Relaxed structures from a DFT study of the reaction SiMe3(NMe2) → SiMe3* + NMe2* (dissociative adsorption) on bare amorphous HfO2

They can include metastable forms, forms that only their symmetry keeps from distorting, and reference structures, such as a clean host or a free molecule. Many lattices were held, and may come from another functional. Learned potentials proposed many of the starting structures, and made any amorphous part.

A slab (5 C, 21 H, 28 Hf, 1 N, 59 O and 1 Si atoms), relaxed in r2SCAN+rVV10 with the first 49 atoms held:
115
Lattice="11.0452 0 0 -0.3012 10.8186 0 0 0 27.5" pbc="T T F"
H 3.936 6.808 6
O 4.146 7.474 6.655
H 0.503 1.544 7.021
H 2.618 3.776 7.006
O 1.034 0.885 7.479
O 1.971 3.436 7.627
H 6.892 8.544 7.691
O 1.544 9.102 7.87
O 9.528 8.735 8.066
Hf 3.057 7.979 8.209
H 4.377 10.627 8.22
O 2.018 6.307 8.3
O 4.565 9.685 8.312
O 6.901 8.256 8.61
Hf -0.088 9.996 8.558
O 10.165 4.413 8.75
Hf 2.333 1.742 8.914
O 4.261 1.958 8.916
Hf 1.026 4.792 8.981
H 6.879 6.044 8.958
O 9.872 0.572 9.287
O 6.962 5.309 9.578
O 7.57 2.533 9.751
Hf 8.725 8.243 9.782
O 1.72 0.124 9.932
Hf 5.617 9.168 10.042
O 1.548 3.061 10.13
Hf 8.717 4.309 10.109
O 3.958 7.954 10.117
Hf 5.618 2.347 10.356
O 9.403 6.454 10.39
O 10.53 9.066 10.431
O 5.564 0.263 10.567
Hf 8.797 1.012 10.78
O 7.66 9.826 10.836
O 0.983 5.385 10.872
O 5.046 4.194 10.951
O 6.887 7.56 10.973
O 9.74 2.813 11.216
Hf 6.206 5.764 11.69
O 1.466 8.172 11.661
Hf 0.732 10.249 11.7
Hf -0.152 6.857 11.828
Hf 0.517 3.438 11.92
O 7.726 4.499 11.956
O 4.279 2.08 12.061
O 6.846 1.814 12.203
Hf 3.387 7.977 12.179
O 5.192 9.052 12.168
O 9.946 0.178 12.281
O 4.169 6.133 12.314
O 0.996 1.485 12.367
O 2.81 10.19 12.546
Hf 5.121 0.286 12.645
O 10.31 5.051 12.601
Hf 7.384 8.725 12.742
Hf 4.014 3.965 12.751
O 9.418 8.088 12.834
O 2.044 4.091 13.134
O 6.774 6.895 13.407
Hf 7.482 3.127 13.605
O 5.78 4.439 13.621
O 6.672 10.451 13.572
O 0.479 9.934 13.725
O 0.467 6.838 13.95
Hf 10.748 1.04 14.013
O -0.068 3.122 14.138
O 3.085 8.157 14.275
O 8.754 1.659 14.395
O 4.454 0.187 14.548
O 3.834 2.847 14.585
Hf 10.389 5.148 14.593
O 8.398 4.721 14.688
Hf 10.276 8.556 14.782
Hf 2.285 10.071 14.794
O 7.928 8.67 14.934
Hf 1.921 3.256 14.987
O 1.525 1.245 15.115
O 6.331 2.546 15.178
O 3.448 5.282 15.185
Hf 7.594 6.553 15.191
Hf 7.664 10.773 15.261
O 9.69 10.447 15.422
Hf 2.075 6.756 15.486
Hf 5.104 4.272 15.725
O 9.589 6.79 15.669
O 0.936 4.876 15.804
O 1.026 8.648 15.806
Hf 4.994 1.259 16.176
O 6.27 5.788 16.348
O 6.631 0.242 16.653
O 3.063 10.803 16.781
O 4.56 2.974 17.103
N 2.335 6.722 17.516
H 4.307 6.009 17.744
H 0.333 7.337 17.787
H 0.479 0.55 17.899
H 0.334 9.611 17.899
C 3.324 5.924 18.216
H 3.041 4.859 18.272
C 1.135 6.83 18.328
C 0.658 10.522 18.401
Si 2.507 10.718 18.372
H 0.765 5.831 18.617
H 3.306 8.419 18.606
H 2.707 2.354 18.919
C 3.43 9.334 19.188
H 4.498 9.572 19.232
C 3.213 1.466 19.305
H 3.451 6.275 19.252
H 1.322 7.395 19.254
H 4.279 1.702 19.356
H 0.303 10.501 19.437
H 3.085 9.158 20.212
H 2.868 1.302 20.334

A slab (5 C, 21 H, 28 Hf, 1 N, 59 O and 1 Si atoms), relaxed in r2SCAN+rVV10 with the first 49 atoms held:
115
Lattice="11.0452 0 0 -0.3012 10.8186 0 0 0 27.5" pbc="T T F"
H 3.936 6.808 6
O 4.146 7.474 6.655
H 0.503 1.544 7.021
H 2.618 3.776 7.006
O 1.034 0.885 7.479
O 1.971 3.436 7.627
H 6.892 8.544 7.691
O 1.544 9.102 7.87
O 9.528 8.735 8.066
Hf 3.057 7.979 8.209
H 4.377 10.627 8.22
O 2.018 6.307 8.3
O 4.565 9.685 8.312
O 6.901 8.256 8.61
Hf -0.088 9.996 8.558
O 10.165 4.413 8.75
Hf 2.333 1.742 8.914
O 4.261 1.958 8.916
Hf 1.026 4.792 8.981
H 6.879 6.044 8.958
O 9.872 0.572 9.287
O 6.962 5.309 9.578
O 7.57 2.533 9.751
Hf 8.725 8.243 9.782
O 1.72 0.124 9.932
Hf 5.617 9.168 10.042
O 1.548 3.061 10.13
Hf 8.717 4.309 10.109
O 3.958 7.954 10.117
Hf 5.618 2.347 10.356
O 9.403 6.454 10.39
O 10.53 9.066 10.431
O 5.564 0.263 10.567
Hf 8.797 1.012 10.78
O 7.66 9.826 10.836
O 0.983 5.385 10.872
O 5.046 4.194 10.951
O 6.887 7.56 10.973
O 9.74 2.813 11.216
Hf 6.206 5.764 11.69
O 1.466 8.172 11.661
Hf 0.732 10.249 11.7
Hf -0.152 6.857 11.828
Hf 0.517 3.438 11.92
O 7.726 4.499 11.956
O 4.279 2.08 12.061
O 6.846 1.814 12.203
Hf 3.387 7.977 12.179
O 5.192 9.052 12.168
O 9.948 0.195 12.286
O 4.173 6.13 12.33
O 0.997 1.498 12.378
O 2.809 10.196 12.541
Hf 5.143 0.299 12.638
O 10.317 5.054 12.61
Hf 3.996 3.964 12.737
O 9.417 8.086 12.833
Hf 7.379 8.716 12.754
O 2.025 4.14 13.157
O 6.76 6.887 13.421
Hf 7.446 3.11 13.634
O 5.757 4.416 13.646
O 6.67 10.447 13.58
O 0.458 9.938 13.723
Hf 10.76 1.05 14.028
O 0.469 6.846 13.975
O -0.051 3.137 14.193
O 2.99 8.12 14.206
O 8.763 1.668 14.402
O 4.434 0.262 14.516
O 3.799 2.893 14.535
Hf 10.382 5.158 14.603
O 8.391 4.71 14.679
Hf 10.254 8.551 14.78
Hf 2.285 10.114 14.755
O 7.929 8.668 14.93
Hf 1.93 3.31 15.025
O 1.568 1.251 15.115
O 6.292 2.437 15.188
Hf 7.553 6.512 15.214
Hf 7.667 10.778 15.267
O 3.401 5.237 15.398
O 9.689 10.449 15.429
Hf 2.073 6.816 15.518
O 9.55 6.785 15.668
Hf 5.079 4.132 15.762
O 0.926 4.962 15.847
O 1.024 8.647 15.806
H 4.821 8.841 15.861
H 4.337 7.189 16.14
Hf 4.958 1.069 16.281
O 6.29 5.624 16.365
C 4.432 8.168 16.626
O 6.658 0.155 16.701
O 3.166 10.477 16.71
O 4.473 2.815 17.121
H 5.242 7.99 17.343
N 2.213 7.095 17.748
Si 3.032 9.018 17.799
H 0.161 7.605 17.902
H 0.594 9.864 17.907
H 4.129 6.206 18.06
H 2.76 5.089 18.229
H 0.524 5.886 18.176
C 0.875 6.911 18.342
C 3.101 6.116 18.412
C 1.458 9.782 18.569
H 1.755 10.8 18.845
H 5.106 9.747 18.973
C 4.197 9.216 19.281
H 0.903 7.087 19.423
H 3.097 6.277 19.497
H 1.15 9.277 19.49
H 4.532 8.247 19.663
H 3.74 9.764 20.108

A slab (5 C, 21 H, 28 Hf, 1 N, 59 O and 1 Si atoms), relaxed in r2SCAN+rVV10 with the first 49 atoms held:
115
Lattice="11.0452 0 0 -0.3012 10.8186 0 0 0 27.5" pbc="T T F"
H 3.936 6.808 6
O 4.146 7.474 6.655
H 0.503 1.544 7.021
H 2.618 3.776 7.006
O 1.034 0.885 7.479
O 1.971 3.436 7.627
H 6.892 8.544 7.691
O 1.544 9.102 7.87
O 9.528 8.735 8.066
Hf 3.057 7.979 8.209
H 4.377 10.627 8.22
O 2.018 6.307 8.3
O 4.565 9.685 8.312
O 6.901 8.256 8.61
Hf -0.088 9.996 8.558
O 10.165 4.413 8.75
Hf 2.333 1.742 8.914
O 4.261 1.958 8.916
Hf 1.026 4.792 8.981
H 6.879 6.044 8.958
O 9.872 0.572 9.287
O 6.962 5.309 9.578
O 7.57 2.533 9.751
Hf 8.725 8.243 9.782
O 1.72 0.124 9.932
Hf 5.617 9.168 10.042
O 1.548 3.061 10.13
Hf 8.717 4.309 10.109
O 3.958 7.954 10.117
Hf 5.618 2.347 10.356
O 9.403 6.454 10.39
O 10.53 9.066 10.431
O 5.564 0.263 10.567
Hf 8.797 1.012 10.78
O 7.66 9.826 10.836
O 0.983 5.385 10.872
O 5.046 4.194 10.951
O 6.887 7.56 10.973
O 9.74 2.813 11.216
Hf 6.206 5.764 11.69
O 1.466 8.172 11.661
Hf 0.732 10.249 11.7
Hf -0.152 6.857 11.828
Hf 0.517 3.438 11.92
O 7.726 4.499 11.956
O 4.279 2.08 12.061
O 6.846 1.814 12.203
Hf 3.387 7.977 12.179
O 5.192 9.052 12.168
O 9.95 0.195 12.287
O 4.173 6.13 12.331
O 0.998 1.499 12.379
O 2.81 10.196 12.54
Hf 5.143 0.299 12.638
O 10.317 5.054 12.611
Hf 3.996 3.964 12.735
O 9.418 8.086 12.834
Hf 7.379 8.717 12.753
O 2.025 4.142 13.157
O 6.76 6.887 13.421
Hf 7.447 3.11 13.634
O 5.756 4.416 13.646
O 6.67 10.447 13.58
O 0.459 9.938 13.724
Hf 10.762 1.051 14.029
O 0.47 6.847 13.976
O -0.049 3.138 14.195
O 2.992 8.121 14.209
O 8.764 1.669 14.4
O 4.434 0.263 14.517
O 3.799 2.896 14.534
Hf 10.382 5.159 14.603
O 8.391 4.709 14.681
Hf 10.253 8.552 14.779
Hf 2.286 10.114 14.756
O 7.93 8.669 14.929
Hf 1.931 3.314 15.026
O 1.57 1.252 15.117
O 6.294 2.436 15.188
Hf 7.553 6.512 15.214
Hf 7.669 10.78 15.265
O 3.398 5.235 15.406
O 9.69 10.45 15.431
Hf 2.072 6.818 15.522
O 9.55 6.785 15.668
Hf 5.079 4.131 15.761
O 0.924 4.965 15.85
O 1.023 8.647 15.809
H 4.836 8.837 15.883
H 4.333 7.188 16.137
Hf 4.961 1.067 16.282
O 6.29 5.625 16.366
C 4.432 8.159 16.637
O 6.661 0.153 16.701
O 3.171 10.471 16.711
O 4.475 2.813 17.12
H 5.234 7.962 17.358
N 2.21 7.096 17.754
Si 3.034 9.018 17.805
H 0.161 7.618 17.911
H 0.595 9.854 17.92
H 4.121 6.199 18.067
H 2.747 5.088 18.236
H 0.513 5.895 18.176
C 0.87 6.917 18.348
C 3.093 6.114 18.419
C 1.463 9.781 18.578
H 1.757 10.803 18.845
H 5.129 9.72 18.962
C 4.204 9.224 19.282
H 0.9 7.088 19.43
H 3.088 6.275 19.505
H 1.162 9.281 19.504
H 4.509 8.256 19.693
H 3.761 9.807 20.092

A slab (5 C, 21 H, 28 Hf, 1 N, 59 O and 1 Si atoms), relaxed in r2SCAN+rVV10 with the first 49 atoms held:
115
Lattice="11.0452 0 0 -0.3012 10.8186 0 0 0 27.5" pbc="T T F"
H 3.936 6.808 6
O 4.146 7.474 6.655
H 0.503 1.544 7.021
H 2.618 3.776 7.006
O 1.034 0.885 7.479
O 1.971 3.436 7.627
H 6.892 8.544 7.691
O 1.544 9.102 7.87
O 9.528 8.735 8.066
Hf 3.057 7.979 8.209
H 4.377 10.627 8.22
O 2.018 6.307 8.3
O 4.565 9.685 8.312
O 6.901 8.256 8.61
Hf -0.088 9.996 8.558
O 10.165 4.413 8.75
Hf 2.333 1.742 8.914
O 4.261 1.958 8.916
Hf 1.026 4.792 8.981
H 6.879 6.044 8.958
O 9.872 0.572 9.287
O 6.962 5.309 9.578
O 7.57 2.533 9.751
Hf 8.725 8.243 9.782
O 1.72 0.124 9.932
Hf 5.617 9.168 10.042
O 1.548 3.061 10.13
Hf 8.717 4.309 10.109
O 3.958 7.954 10.117
Hf 5.618 2.347 10.356
O 9.403 6.454 10.39
O 10.53 9.066 10.431
O 5.564 0.263 10.567
Hf 8.797 1.012 10.78
O 7.66 9.826 10.836
O 0.983 5.385 10.872
O 5.046 4.194 10.951
O 6.887 7.56 10.973
O 9.74 2.813 11.216
Hf 6.206 5.764 11.69
O 1.466 8.172 11.661
Hf 0.732 10.249 11.7
Hf -0.152 6.857 11.828
Hf 0.517 3.438 11.92
O 7.726 4.499 11.956
O 4.279 2.08 12.061
O 6.846 1.814 12.203
Hf 3.387 7.977 12.179
O 5.192 9.052 12.168
O 9.946 0.179 12.282
O 4.16 6.13 12.322
O 0.994 1.493 12.372
O 2.823 10.177 12.505
Hf 5.122 0.284 12.624
O 10.3 5.059 12.592
Hf 3.994 3.963 12.727
Hf 7.381 8.721 12.747
O 9.422 8.078 12.849
O 2.021 4.145 13.152
O 6.758 6.894 13.414
Hf 7.432 3.107 13.635
O 5.745 4.44 13.628
O 6.673 10.443 13.567
O 0.468 9.932 13.754
Hf 10.736 1.037 14.017
O 0.491 6.824 13.96
O -0.083 3.133 14.143
O 3.04 8.128 14.299
O 8.746 1.662 14.406
O 4.458 0.275 14.489
O 3.787 2.924 14.559
Hf 10.347 5.137 14.574
O 8.369 4.71 14.689
Hf 10.253 8.575 14.794
O 7.917 8.666 14.943
Hf 2.321 10.15 14.865
Hf 1.897 3.287 15.001
O 1.51 1.279 15.107
O 6.29 2.501 15.189
Hf 7.557 6.533 15.202
Hf 7.631 10.78 15.268
O 3.405 5.328 15.421
O 9.665 10.45 15.441
Hf 1.992 6.8 15.46
O 9.561 6.78 15.651
Hf 5.073 4.194 15.753
O 0.884 4.918 15.816
O 0.989 8.587 15.889
Hf 4.9 1.121 16.273
O 6.266 5.713 16.37
H 4.325 8.383 16.613
O 3.073 10.703 16.633
O 6.605 0.16 16.68
O 4.491 2.904 17.132
C 4.503 8.204 17.678
H 2.148 4.543 17.779
H 5.126 7.308 17.767
H 0.081 5.816 17.918
N 2.022 6.663 17.873
H 0.118 7.592 17.983
H 5.085 9.061 18.031
H 3.682 5.35 18.142
H 1.291 9.75 18.081
C 2.607 5.37 18.319
C 0.605 6.682 18.327
Si 2.964 8.006 18.698
C 1.835 9.451 18.976
H 2.434 10.311 19.289
H 2.429 5.217 19.389
H 0.551 6.634 19.423
H 1.13 9.217 19.781
H 4.23 6.62 20.382
C 3.485 7.419 20.399
H 3.933 8.275 20.916
H 2.64 7.089 21.012

A slab (5 C, 21 H, 28 Hf, 1 N, 59 O and 1 Si atoms), relaxed in r2SCAN+rVV10 with the first 49 atoms held:
115
Lattice="11.0452 0 0 -0.3012 10.8186 0 0 0 27.5" pbc="T T F"
H 3.936 6.808 6
O 4.147 7.473 6.655
H 0.503 1.544 7.021
H 2.618 3.776 7.005
O 1.034 0.885 7.479
O 1.971 3.436 7.627
H 6.892 8.544 7.691
O 1.544 9.102 7.869
O 9.528 8.735 8.066
Hf 3.057 7.979 8.209
H 4.377 10.627 8.22
O 2.018 6.307 8.3
O 4.565 9.685 8.312
O 6.901 8.257 8.61
Hf -0.088 9.996 8.559
O 10.165 4.413 8.75
Hf 2.333 1.742 8.914
O 4.261 1.958 8.916
Hf 1.026 4.792 8.981
H 6.879 6.044 8.958
O 9.872 0.572 9.287
O 6.962 5.309 9.578
O 7.571 2.533 9.751
Hf 8.725 8.243 9.782
O 1.72 0.124 9.932
Hf 5.617 9.168 10.042
O 1.548 3.061 10.13
Hf 8.717 4.309 10.109
O 3.958 7.954 10.117
Hf 5.618 2.347 10.356
O 9.403 6.454 10.389
O 10.53 9.066 10.431
O 5.564 0.263 10.567
Hf 8.797 1.012 10.78
O 7.66 9.826 10.836
O 0.983 5.385 10.872
O 5.046 4.194 10.951
O 6.887 7.56 10.973
O 9.74 2.813 11.215
Hf 6.206 5.764 11.69
O 1.466 8.172 11.661
Hf 0.733 10.249 11.7
Hf -0.152 6.857 11.828
Hf 0.517 3.438 11.92
O 7.726 4.499 11.956
O 4.279 2.079 12.061
O 6.846 1.814 12.203
Hf 3.387 7.977 12.179
O 5.192 9.052 12.168
O 9.977 0.161 12.27
O 0.993 1.501 12.386
O 4.129 6.116 12.354
O 2.836 10.193 12.5
Hf 5.13 0.283 12.617
O 10.29 5.032 12.574
Hf 7.379 8.717 12.747
Hf 3.943 3.945 12.761
O 9.418 8.074 12.841
O 1.976 4.151 13.236
O 6.742 6.893 13.414
Hf 7.414 3.098 13.634
O 6.659 10.431 13.577
O 5.708 4.423 13.663
O 0.501 9.899 13.77
O 0.489 6.837 13.868
Hf 10.764 1.026 14.016
O 3.075 8.169 14.248
O 8.759 1.638 14.323
O -0.084 3.114 14.276
O 4.438 0.387 14.475
Hf 10.34 5.124 14.548
O 3.707 3.023 14.668
O 8.362 4.691 14.682
Hf 10.262 8.557 14.789
O 7.943 8.668 14.925
Hf 2.382 10.191 14.859
O 1.535 1.224 15.127
O 6.293 2.446 15.17
Hf 1.822 3.264 15.248
Hf 7.559 6.523 15.194
Hf 7.674 10.779 15.248
Hf 2.002 6.806 15.275
O 9.699 10.44 15.442
O 9.559 6.767 15.601
O 3.44 5.423 15.715
Hf 5.072 4.201 15.811
O 0.876 5.07 15.779
O 0.997 8.42 15.935
Hf 5.004 1.071 16.3
H 9.198 2.928 16.329
O 6.31 5.7 16.389
O 3.193 10.583 16.628
O 6.689 0.11 16.693
H 9.684 1.456 17.187
O 4.673 2.835 17.196
C 9.376 2.5 17.316
H 10.462 5.811 17.628
H 0.917 0.967 17.74
N 1.262 3.072 17.717
H 2.606 1.419 17.779
H 8.414 2.5 17.842
H 1.976 5.04 18.093
C 1.624 1.692 18.15
H 3.187 3.748 18.307
Si 10.626 3.394 18.357
C 2.145 4.027 18.457
C 10.266 5.213 18.516
H 9.202 5.317 18.76
H 1.64 1.612 19.242
H 10.829 5.646 19.349
H 1.934 3.999 19.534
H 10.455 1.584 20.081
C 10.481 2.675 20.079
H 9.529 3.026 20.494
H 0.223 2.998 20.766

A slab (5 C, 21 H, 28 Hf, 1 N, 59 O and 1 Si atoms), relaxed in r2SCAN+rVV10 with the first 49 atoms held:
115
Lattice="11.0452 0 0 -0.3012 10.8186 0 0 0 27.5" pbc="T T F"
H 3.936 6.808 6
O 4.147 7.473 6.655
H 0.503 1.544 7.021
H 2.618 3.776 7.005
O 1.034 0.885 7.479
O 1.971 3.436 7.627
H 6.892 8.544 7.691
O 1.544 9.102 7.869
O 9.528 8.735 8.066
Hf 3.057 7.979 8.209
H 4.377 10.627 8.22
O 2.018 6.307 8.3
O 4.565 9.685 8.312
O 6.901 8.257 8.61
Hf -0.088 9.996 8.559
O 10.165 4.413 8.75
Hf 2.333 1.742 8.914
O 4.261 1.958 8.916
Hf 1.026 4.792 8.981
H 6.879 6.044 8.958
O 9.872 0.572 9.287
O 6.962 5.309 9.578
O 7.571 2.533 9.751
Hf 8.725 8.243 9.782
O 1.72 0.124 9.932
Hf 5.617 9.168 10.042
O 1.548 3.061 10.13
Hf 8.717 4.309 10.109
O 3.958 7.954 10.117
Hf 5.618 2.347 10.356
O 9.403 6.454 10.389
O 10.53 9.066 10.431
O 5.564 0.263 10.567
Hf 8.797 1.012 10.78
O 7.66 9.826 10.836
O 0.983 5.385 10.872
O 5.046 4.194 10.951
O 6.887 7.56 10.973
O 9.74 2.813 11.215
Hf 6.206 5.764 11.69
O 1.466 8.172 11.661
Hf 0.733 10.249 11.7
Hf -0.152 6.857 11.828
Hf 0.517 3.438 11.92
O 7.726 4.499 11.956
O 4.279 2.079 12.061
O 6.846 1.814 12.203
Hf 3.387 7.977 12.179
O 5.192 9.052 12.168
O 9.981 0.163 12.249
O 1.01 1.497 12.381
O 4.158 6.098 12.392
O 2.836 10.171 12.463
Hf 5.113 0.279 12.628
O 10.299 5.036 12.588
Hf 3.965 3.928 12.785
O 9.405 8.077 12.834
Hf 7.364 8.714 12.757
O 2.018 4.116 13.223
O 6.721 6.877 13.41
O 6.647 10.44 13.542
Hf 7.433 3.086 13.622
O 5.707 4.342 13.806
O 0.476 9.9 13.772
O 0.462 6.849 13.883
Hf 10.756 1.024 13.989
O -0.054 3.126 14.231
O 3.043 8.171 14.249
O 8.85 1.748 14.289
O 4.379 0.352 14.479
O 8.339 4.735 14.641
Hf 10.329 5.13 14.564
O 3.71 3.072 14.773
Hf 10.181 8.6 14.77
O 7.911 8.677 14.895
Hf 2.34 10.175 14.906
O 6.47 1.987 15.038
Hf 7.845 0.153 15.215
O 1.489 1.203 15.166
Hf 1.787 3.217 15.242
Hf 7.569 6.572 15.195
Hf 1.95 6.866 15.312
O 9.586 10.487 15.369
O 9.567 6.789 15.624
O 0.915 5.05 15.752
Hf 5.005 4.392 15.868
O 3.472 5.622 15.873
O 0.972 8.491 15.94
H 9.473 3.173 16.238
Hf 5.003 1.077 16.295
O 6.342 5.779 16.433
O 6.609 0.008 16.731
O 3.147 10.622 16.655
O 4.903 2.914 17.16
H 9.717 4.663 17.222
C 9.512 3.586 17.251
H 10.852 0.38 17.364
H 8.499 3.474 17.657
N 1.392 3.048 17.756
H 2.116 1.037 17.89
H 2.784 4.641 18.012
H 1.087 5.128 18.139
H 9.377 0.649 18.299
C 10.455 0.852 18.265
Si 10.737 2.686 18.316
C 2.224 1.988 18.406
H 3.269 2.297 18.374
C 1.803 4.342 18.381
H 10.907 0.36 19.13
H 1.945 1.869 19.463
H 1.864 4.234 19.469
C 10.518 3.292 20.069
H 10.507 4.382 20.144
H 9.544 2.931 20.416
H 0.224 2.908 20.764

A slab (5 C, 21 H, 28 Hf, 1 N, 59 O and 1 Si atoms), relaxed in r2SCAN+rVV10 with the first 49 atoms held:
115
Lattice="11.0452 0 0 -0.3012 10.8186 0 0 0 27.5" pbc="T T F"
H 3.936 6.808 6
O 4.146 7.474 6.655
H 0.503 1.544 7.021
H 2.618 3.776 7.006
O 1.034 0.885 7.479
O 1.971 3.436 7.627
H 6.892 8.544 7.691
O 1.544 9.102 7.87
O 9.528 8.735 8.066
Hf 3.057 7.979 8.209
H 4.377 10.627 8.22
O 2.018 6.307 8.3
O 4.565 9.685 8.312
O 6.901 8.256 8.61
Hf -0.088 9.996 8.558
O 10.165 4.413 8.75
Hf 2.333 1.742 8.914
O 4.261 1.958 8.916
Hf 1.026 4.792 8.981
H 6.879 6.044 8.958
O 9.872 0.572 9.287
O 6.962 5.309 9.578
O 7.57 2.533 9.751
Hf 8.725 8.243 9.782
O 1.72 0.124 9.932
Hf 5.617 9.168 10.042
O 1.548 3.061 10.13
Hf 8.717 4.309 10.109
O 3.958 7.954 10.117
Hf 5.618 2.347 10.356
O 9.403 6.454 10.39
O 10.53 9.066 10.431
O 5.564 0.263 10.567
Hf 8.797 1.012 10.78
O 7.66 9.826 10.836
O 0.983 5.385 10.872
O 5.046 4.194 10.951
O 6.887 7.56 10.973
O 9.74 2.813 11.216
Hf 6.206 5.764 11.69
O 1.466 8.172 11.661
Hf 0.732 10.249 11.7
Hf -0.152 6.857 11.828
Hf 0.517 3.438 11.92
O 7.726 4.499 11.956
O 4.279 2.08 12.061
O 6.846 1.814 12.203
Hf 3.387 7.977 12.179
O 5.192 9.052 12.168
O 9.946 0.179 12.282
O 4.16 6.13 12.323
O 0.993 1.493 12.372
O 2.822 10.177 12.505
Hf 5.123 0.284 12.624
O 10.3 5.059 12.592
Hf 3.994 3.963 12.728
Hf 7.381 8.721 12.747
O 9.422 8.079 12.849
O 2.022 4.144 13.152
O 6.758 6.894 13.414
Hf 7.433 3.107 13.635
O 5.745 4.44 13.628
O 6.674 10.444 13.566
O 0.468 9.932 13.754
Hf 10.736 1.037 14.017
O 0.49 6.824 13.96
O -0.083 3.133 14.142
O 3.039 8.127 14.297
O 8.746 1.662 14.406
O 4.459 0.272 14.489
O 3.787 2.922 14.56
Hf 10.347 5.137 14.574
O 8.369 4.71 14.689
Hf 10.253 8.575 14.794
O 7.916 8.666 14.943
Hf 2.321 10.151 14.864
Hf 1.897 3.287 15.001
O 1.51 1.279 15.106
O 6.291 2.501 15.188
Hf 7.557 6.534 15.202
Hf 7.631 10.78 15.269
O 3.404 5.326 15.42
O 9.664 10.45 15.442
Hf 1.991 6.8 15.459
O 9.561 6.78 15.651
Hf 5.074 4.194 15.753
O 0.883 4.918 15.815
O 0.989 8.587 15.888
Hf 4.9 1.123 16.271
O 6.268 5.712 16.37
H 4.308 8.361 16.564
O 3.071 10.708 16.631
O 6.604 0.161 16.68
O 4.493 2.905 17.133
C 4.494 8.195 17.63
H 5.119 7.301 17.723
H 2.13 4.541 17.784
H 0.071 5.822 17.923
N 2.015 6.661 17.869
H 0.114 7.599 17.976
H 5.079 9.057 17.967
H 3.669 5.341 18.139
H 1.284 9.746 18.079
C 2.594 5.368 18.319
C 0.599 6.689 18.326
Si 2.97 8.007 18.674
C 1.843 9.451 18.965
H 2.446 10.313 19.265
H 2.42 5.221 19.39
H 0.547 6.649 19.421
H 1.154 9.218 19.783
H 4.262 6.626 20.339
C 3.518 7.425 20.368
H 3.972 8.281 20.88
H 2.682 7.093 20.991

A slab (5 C, 21 H, 28 Hf, 1 N, 59 O and 1 Si atoms), relaxed in r2SCAN+rVV10 with the first 49 atoms held:
115
Lattice="11.0452 0 0 -0.3012 10.8186 0 0 0 27.5" pbc="T T F"
H 3.936 6.808 6
O 4.147 7.473 6.655
H 0.503 1.544 7.021
H 2.618 3.776 7.005
O 1.034 0.885 7.479
O 1.971 3.436 7.627
H 6.892 8.544 7.691
O 1.544 9.102 7.869
O 9.528 8.735 8.066
Hf 3.057 7.979 8.209
H 4.377 10.627 8.22
O 2.018 6.307 8.3
O 4.565 9.685 8.312
O 6.901 8.257 8.61
Hf -0.088 9.996 8.559
O 10.165 4.413 8.75
Hf 2.333 1.742 8.914
O 4.261 1.958 8.916
Hf 1.026 4.792 8.981
H 6.879 6.044 8.958
O 9.872 0.572 9.287
O 6.962 5.309 9.578
O 7.571 2.533 9.751
Hf 8.725 8.243 9.782
O 1.72 0.124 9.932
Hf 5.617 9.168 10.042
O 1.548 3.061 10.13
Hf 8.717 4.309 10.109
O 3.958 7.954 10.117
Hf 5.618 2.347 10.356
O 9.403 6.454 10.389
O 10.53 9.066 10.431
O 5.564 0.263 10.567
Hf 8.797 1.012 10.78
O 7.66 9.826 10.836
O 0.983 5.385 10.872
O 5.046 4.194 10.951
O 6.887 7.56 10.973
O 9.74 2.813 11.215
Hf 6.206 5.764 11.69
O 1.466 8.172 11.661
Hf 0.733 10.249 11.7
Hf -0.152 6.857 11.828
Hf 0.517 3.438 11.92
O 7.726 4.499 11.956
O 4.279 2.079 12.061
O 6.846 1.814 12.203
Hf 3.387 7.977 12.179
O 5.192 9.052 12.168
O 9.929 0.174 12.288
O 0.963 1.483 12.345
O 4.17 6.13 12.31
Hf 5.135 0.289 12.647
O 10.325 5.04 12.616
O 2.802 10.199 12.561
Hf 7.393 8.724 12.738
Hf 4.025 3.965 12.777
O 9.414 8.086 12.835
O 2.051 4.019 13.133
O 6.776 6.895 13.408
Hf 7.506 3.136 13.6
O 5.8 4.432 13.623
O 6.693 10.453 13.562
O 0.469 9.926 13.712
O 0.463 6.859 13.926
Hf 10.75 1.044 14.004
O -0.043 3.134 14.222
O 3.11 8.126 14.26
O 8.761 1.661 14.393
O 4.501 0.106 14.565
O 3.868 2.753 14.629
Hf 10.427 5.174 14.609
O 8.425 4.735 14.684
Hf 10.301 8.546 14.785
Hf 2.274 10.119 14.769
O 7.939 8.669 14.937
O 1.564 1.219 15.017
Hf 1.958 3.278 15.022
O 3.435 5.147 15.022
O 6.366 2.585 15.197
Hf 7.606 6.556 15.187
Hf 7.678 10.766 15.255
O 9.711 10.45 15.433
Hf 2.183 6.79 15.497
Hf 5.121 4.283 15.721
O 9.601 6.796 15.684
O 1.006 4.981 15.825
O 1.071 8.651 15.791
Hf 5.005 1.298 16.137
O 6.255 5.817 16.338
O 6.627 0.246 16.625
O 3.283 0.137 16.753
H 4.286 8.538 16.82
O 4.603 3.004 17.136
H 0.698 2.095 17.249
N 3.018 6.928 17.341
H 2.303 2.915 17.566
C 4.027 7.912 17.682
C 1.565 2.174 17.915
H 0.022 10.076 17.857
H 4.954 7.424 18.017
Si 2.432 0.512 18.142
H 1.926 5.359 18.22
C 2.717 6.071 18.472
H 3.688 8.583 18.487
H 1.282 9.027 18.497
C 0.865 10.036 18.552
H 3.603 5.498 18.791
H 1.202 2.575 18.867
H 2.376 6.656 19.341
H 4.301 1.6 19.355
C 3.685 0.708 19.512
H 0.484 10.205 19.565
H 4.048 10.66 19.581
H 3.186 0.819 20.48
